Relaxed structures: R3m InGaZnO4(11-20) on C2/c Ba2ZnO3(001)

2 cells of InGaZnO4(11-20) on 3 of Ba2ZnO3(001), with [1-100] along [100]; the film is strained by +3.2% and −2.8% in the plane and +0.2% along its normal. The learned potential PET-MAD placed the film on the substrate, for up to three pairs of terminations. DFT then relaxed up to 6 Å on each side of the interface, with the rest of the substrate held and the rest of the film rigid, and the same atoms of each slab alone.

The interface (36 Ba, 22 Ga, 22 In, 142 O and 40 Zn atoms), relaxed in r2SCAN+rVV10:
262
Lattice="5.8028 0 0 -2.9014 16.9923 0 0 0 50.4" pbc="T T F"
O 0.705 4.355 7.165
O 3.606 10.019 7.165
O 0.705 15.684 7.165
Ba 3.178 4.28 7.48
Ba 0.277 9.944 7.48
Ba -2.624 15.608 7.48
O 2.915 1.947 8.328
O 0.014 7.611 8.328
O 2.915 13.275 8.328
Zn 3.253 0.021 8.498
Ba 0.329 2.322 8.54
Zn 0.351 5.685 8.498
Ba 3.23 7.986 8.54
Zn 3.253 11.349 8.498
Ba 0.329 13.65 8.54
O 2.006 5.615 9.623
O -0.895 11.279 9.623
O 2.006 16.943 9.623
O 4.865 4.572 9.657
O 1.963 10.236 9.657
O -0.938 15.9 9.657
Zn 3.605 5.649 10.742
Zn 0.703 11.313 10.742
Zn -2.198 16.977 10.742
Ba 3.586 2.306 10.927
Ba 0.684 7.97 10.927
Ba -2.217 13.634 10.927
O 0.956 1.919 11.14
O 3.857 7.583 11.14
O 0.956 13.247 11.14
Ba 0.692 4.479 11.849
Ba 3.593 10.143 11.849
Ba 0.691 15.807 11.849
O 3.439 4.546 12.384
O 0.537 10.21 12.384
O -2.364 15.874 12.384
O 3.748 1.118 13.246
O 0.846 6.782 13.246
O -2.055 12.447 13.246
Ba 0.7 1.177 13.758
Ba 3.602 6.841 13.758
Ba 0.7 12.505 13.758
O 0.402 3.725 14.481
O 3.303 9.389 14.481
O 0.402 15.054 14.481
Ba 3.605 3.339 14.729
Ba 0.703 9.003 14.729
Ba -2.198 14.667 14.729
Zn 0.693 5.641 14.862
Zn 3.594 11.305 14.862
Zn 0.693 16.97 14.862
O 2.332 1.077 15.948
O 2.332 5.631 15.948
O -0.569 6.741 15.948
O -0.569 11.295 15.948
O 2.332 12.405 15.948
O 2.332 16.959 15.948
Zn 3.972 5.641 17.035
Zn 1.07 11.305 17.035
Zn -1.831 16.97 17.035
Ba 1.06 3.339 17.168
Ba 3.961 9.003 17.168
Ba 1.059 14.667 17.168
O 4.263 3.725 17.416
O 1.361 9.389 17.416
O -1.54 15.054 17.416
Ba 3.964 1.177 18.139
Ba 1.063 6.841 18.139
Ba -1.839 12.505 18.139
O 0.917 1.118 18.651
O 3.818 6.782 18.651
O 0.917 12.447 18.651
O 1.226 4.546 19.513
O -1.676 10.21 19.513
O 1.226 15.874 19.513
Ba 0.978 10.15 20.005
Ba -1.737 15.847 19.997
Ba 4.106 4.398 20.082
O 3.655 1.893 20.742
O -2.147 13.276 20.71
O 0.886 7.577 20.788
Ba 3.929 7.917 20.945
Ba 1.118 2.323 21
Ba 1.114 13.679 20.993
Zn 1.229 5.667 21.091
Zn 3.839 11.327 21.122
Zn 4.061 0.026 21.186
O 0.046 0.184 22.021
O 2.505 10.208 22.145
O 2.919 5.594 22.185
O 0.06 4.618 22.251
O -0.447 11.42 22.326
O -0.059 15.943 22.403
Zn 1.244 11.324 23.293
Ba -1.495 13.717 23.267
Zn 4.599 5.561 23.389
Ba 1.296 7.797 23.392
Zn -1.393 16.97 23.354
O -1.157 7.496 23.514
O 1.852 13.121 23.52
Ba 4.6 1.383 24.113
Ba 1.865 4.296 24.13
O 1.911 1.788 24.177
Ba 3.988 9.795 24.249
O 0.816 9.952 24.623
O 4.641 4.107 24.85
O -2.424 16.337 24.885
Ba 1.507 14.625 25.521
O -1.524 13.961 25.989
In 1.778 1.61 26.33
Zn -1.32 15.885 26.378
O 0.335 16.98 26.374
O -0.274 2.021 26.526
Ga -0.271 4.048 26.502
O 0.083 5.952 26.543
O 2.336 8.471 26.576
O 1.711 3.795 26.69
In 0.662 9.885 26.655
O -1.447 10.627 26.652
O 0.686 12.256 26.732
Ga -1.156 12.425 26.864
Zn 1.68 6.769 27.028
In 4.627 0.863 28.047
O -0.421 8.437 28.129
O -2.152 16.726 28.105
O 2.801 2 28.237
Ga 2.81 3.967 28.216
O 4.722 4.017 28.246
O 2.941 5.936 28.222
Zn -0.925 6.453 28.169
In 3.44 9.363 28.192
Ga 1.601 12.456 28.331
O 1.547 14.38 28.268
O 1.645 10.526 28.436
O 3.533 12.633 28.373
Zn -2.477 14.898 28.648
In 1.822 0.927 29.823
O -0.072 1.946 29.792
Ga -0.009 3.902 29.829
O 0.077 5.898 29.839
O 0.845 16.898 29.83
O 1.919 3.968 29.918
O 2.388 8.329 29.894
In 0.477 9.362 29.894
O -1.416 10.452 29.888
O 0.552 12.443 29.931
Zn 0.624 14.967 29.899
Zn 2.007 6.395 29.951
Ga -1.321 12.365 29.971
O -1.232 14.38 29.994
In 4.773 0.923 31.536
O 2.874 1.975 31.536
Ga 2.966 3.912 31.535
O 4.892 3.931 31.535
O 3.047 5.875 31.536
Zn -0.824 6.398 31.537
O -0.579 8.364 31.535
In 3.323 9.419 31.536
O 1.423 10.471 31.536
Ga 1.515 12.408 31.535
O 3.442 12.428 31.535
O 1.597 14.371 31.536
Zn -2.275 14.894 31.537
O -2.029 16.86 31.535
In 1.872 0.923 33.194
O -0.028 1.975 33.194
Ga 0.064 3.912 33.193
O 1.991 3.931 33.193
O 0.146 5.875 33.194
Zn 2.077 6.398 33.195
O 2.323 8.364 33.193
In 0.421 9.419 33.194
O -1.478 10.471 33.194
Ga -1.386 12.408 33.193
O 0.54 12.428 33.193
O -1.305 14.371 33.194
Zn 0.627 14.894 33.195
O 0.872 16.86 33.193
In 4.773 0.923 34.851
O 2.874 1.975 34.852
Ga 2.966 3.912 34.851
O 4.892 3.931 34.851
O 3.047 5.875 34.852
Zn -0.824 6.398 34.852
O -0.579 8.364 34.851
In 3.323 9.419 34.851
O 1.423 10.471 34.852
Ga 1.515 12.408 34.851
O 3.442 12.428 34.851
O 1.597 14.371 34.852
Zn -2.275 14.894 34.852
O -2.029 16.86 34.851
In 1.872 0.923 36.509
O -0.028 1.975 36.509
Ga 0.064 3.912 36.508
O 1.991 3.931 36.508
O 0.146 5.875 36.509
Zn 2.077 6.398 36.51
O 2.323 8.364 36.508
In 0.421 9.419 36.509
O -1.478 10.471 36.509
Ga -1.386 12.408 36.508
O 0.54 12.428 36.508
O -1.305 14.371 36.509
Zn 0.627 14.894 36.51
O 0.872 16.86 36.508
In 4.773 0.923 38.166
O 2.874 1.975 38.167
Ga 2.966 3.912 38.166
O 4.892 3.931 38.166
O 3.047 5.875 38.167
Zn -0.824 6.398 38.168
O -0.579 8.364 38.166
In 3.323 9.419 38.166
O 1.423 10.471 38.167
Ga 1.515 12.408 38.166
O 3.442 12.428 38.166
O 1.597 14.371 38.167
Zn -2.275 14.894 38.168
O -2.029 16.86 38.166
In 1.873 0.844 39.792
O 0.009 1.967 39.838
Ga 0.068 3.911 39.791
O 1.981 4.04 39.806
Zn 2.048 6.384 39.801
O 2.347 8.325 39.823
In 0.422 9.34 39.792
O -1.442 10.463 39.838
Ga -1.383 12.407 39.791
O 0.53 12.536 39.806
Zn 0.598 14.88 39.801
O 0.896 16.821 39.823
O 0.097 5.917 39.855
O -1.353 14.414 39.855
O 2.958 2.007 41.233
O 1.508 10.503 41.233
O 4.881 3.973 41.401
O 3.43 12.47 41.401
Ga 2.983 3.944 41.468
Ga 1.532 12.44 41.468
In 4.753 0.924 41.57
O 2.967 5.91 41.578
Zn -0.891 6.399 41.553
O -0.62 8.389 41.557
In 3.302 9.42 41.57
O 1.516 14.406 41.578
Zn -2.342 14.895 41.553
O -2.071 16.886 41.557
Ga 0.231 3.895 42.939
Zn 1.711 6.688 42.854
Ga -1.22 12.391 42.939
Zn 0.26 15.184 42.854
In 1.86 1.329 42.958
In 0.41 9.825 42.958
O 3.457 0.025 43.129
O 2.074 3.593 43.06
O 2.006 8.522 43.129
O 0.623 12.089 43.06
O -0.089 2.072 43.228
O 0.118 5.716 43.171
O -1.539 10.569 43.228
O -1.333 14.212 43.171

The strained slab of R3m InGaZnO4(11-20) alone (22 Ga, 22 In, 88 O and 22 Zn atoms), relaxed in r2SCAN+rVV10:
154
Lattice="5.8028 0 0 -2.9014 16.9923 0 0 0 30.24" pbc="T T F"
O 3.482 0.014 6.846
O -0.065 2.062 6.754
O 0.137 5.703 6.803
O 2.031 8.51 6.846
O -1.516 10.558 6.754
O -1.313 14.199 6.804
O 2.087 3.588 6.922
O 0.637 12.084 6.923
In 1.886 1.318 7.02
Ga 0.248 3.884 7.034
In 0.435 9.814 7.02
Ga -1.202 12.38 7.035
Zn 1.733 6.677 7.121
Zn 0.282 15.173 7.122
In 4.779 0.908 8.407
O 2.992 5.901 8.397
Zn -0.866 6.394 8.423
O -0.587 8.38 8.408
In 3.328 9.404 8.407
O 1.541 14.397 8.397
Zn -2.317 14.89 8.423
O -2.037 16.876 8.408
Ga 3.006 3.934 8.508
Ga 1.555 12.43 8.508
O 4.901 3.963 8.574
O 3.451 12.46 8.574
O 2.979 1.995 8.738
O 1.529 10.491 8.738
O 0.033 1.955 10.133
O 0.124 5.903 10.117
O 2.378 8.318 10.146
O -1.418 10.452 10.133
O -1.327 14.399 10.117
O 0.927 16.814 10.146
In 1.897 0.828 10.181
Ga 0.092 3.9 10.18
O 2.005 4.027 10.167
Zn 2.073 6.38 10.172
In 0.446 9.324 10.18
Ga -1.358 12.396 10.18
O 0.555 12.523 10.168
Zn 0.623 14.876 10.172
In 4.797 0.911 11.805
O 2.897 1.963 11.805
Ga 2.989 3.901 11.804
O 4.916 3.92 11.804
O 3.071 5.863 11.805
Zn -0.801 6.386 11.806
O -0.555 8.352 11.804
In 3.346 9.407 11.805
O 1.446 10.459 11.805
Ga 1.538 12.397 11.804
O 3.465 12.416 11.804
O 1.62 14.359 11.805
Zn -2.251 14.882 11.806
O -2.006 16.849 11.804
In 1.895 0.911 13.462
O -0.004 1.963 13.463
Ga 0.088 3.901 13.462
O 2.014 3.92 13.462
O 0.17 5.863 13.463
Zn 2.101 6.386 13.464
O 2.346 8.352 13.462
In 0.445 9.407 13.462
O -1.455 10.459 13.463
Ga -1.363 12.397 13.462
O 0.563 12.416 13.462
O -1.281 14.359 13.463
Zn 0.65 14.882 13.464
O 0.895 16.849 13.462
In 4.797 0.911 15.12
O 2.897 1.963 15.121
Ga 2.989 3.901 15.12
O 4.916 3.92 15.12
O 3.071 5.863 15.121
Zn -0.801 6.386 15.121
O -0.555 8.352 15.12
In 3.346 9.407 15.12
O 1.446 10.459 15.121
Ga 1.538 12.397 15.12
O 3.465 12.416 15.12
O 1.62 14.359 15.121
Zn -2.251 14.882 15.121
O -2.006 16.849 15.12
In 1.895 0.911 16.778
O -0.004 1.963 16.778
Ga 0.088 3.901 16.777
O 2.014 3.92 16.777
O 0.17 5.863 16.778
Zn 2.101 6.386 16.779
O 2.346 8.352 16.777
In 0.445 9.407 16.778
O -1.455 10.459 16.778
Ga -1.363 12.397 16.777
O 0.563 12.416 16.777
O -1.281 14.359 16.778
Zn 0.65 14.882 16.779
O 0.895 16.849 16.777
In 4.797 0.911 18.435
O 2.897 1.963 18.436
Ga 2.989 3.901 18.435
O 4.916 3.92 18.435
O 3.071 5.863 18.436
Zn -0.801 6.386 18.436
O -0.555 8.352 18.435
In 3.346 9.407 18.435
O 1.446 10.459 18.436
Ga 1.538 12.397 18.435
O 3.465 12.416 18.435
O 1.62 14.359 18.436
Zn -2.251 14.882 18.436
O -2.006 16.849 18.435
In 1.897 0.832 20.061
O 0.033 1.955 20.107
Ga 0.091 3.899 20.06
O 2.005 4.028 20.075
O 0.121 5.906 20.124
Zn 2.072 6.372 20.07
O 2.37 8.313 20.092
In 0.446 9.328 20.061
O -1.418 10.451 20.107
Ga -1.359 12.396 20.06
O 0.554 12.524 20.075
O -1.33 14.402 20.124
Zn 0.621 14.868 20.07
O 0.92 16.81 20.092
O 2.982 1.995 21.502
O 1.531 10.491 21.502
Ga 3.006 3.932 21.736
O 4.904 3.962 21.67
Ga 1.556 12.429 21.736
O 3.454 12.458 21.67
In 4.776 0.912 21.839
O 2.99 5.898 21.847
Zn -0.868 6.387 21.822
O -0.597 8.378 21.826
In 3.326 9.408 21.839
O 1.54 14.395 21.847
Zn -2.318 14.883 21.822
O -2.048 16.874 21.826
Zn 1.734 6.676 23.123
Zn 0.284 15.172 23.123
In 1.884 1.317 23.227
Ga 0.254 3.883 23.208
In 0.433 9.814 23.227
Ga -1.197 12.38 23.208
O 2.097 3.581 23.329
O 0.646 12.077 23.329
O 3.48 0.014 23.398
O 0.141 5.704 23.44
O 2.03 8.51 23.398
O -1.309 14.2 23.44
O -0.065 2.061 23.497
O -1.516 10.557 23.497
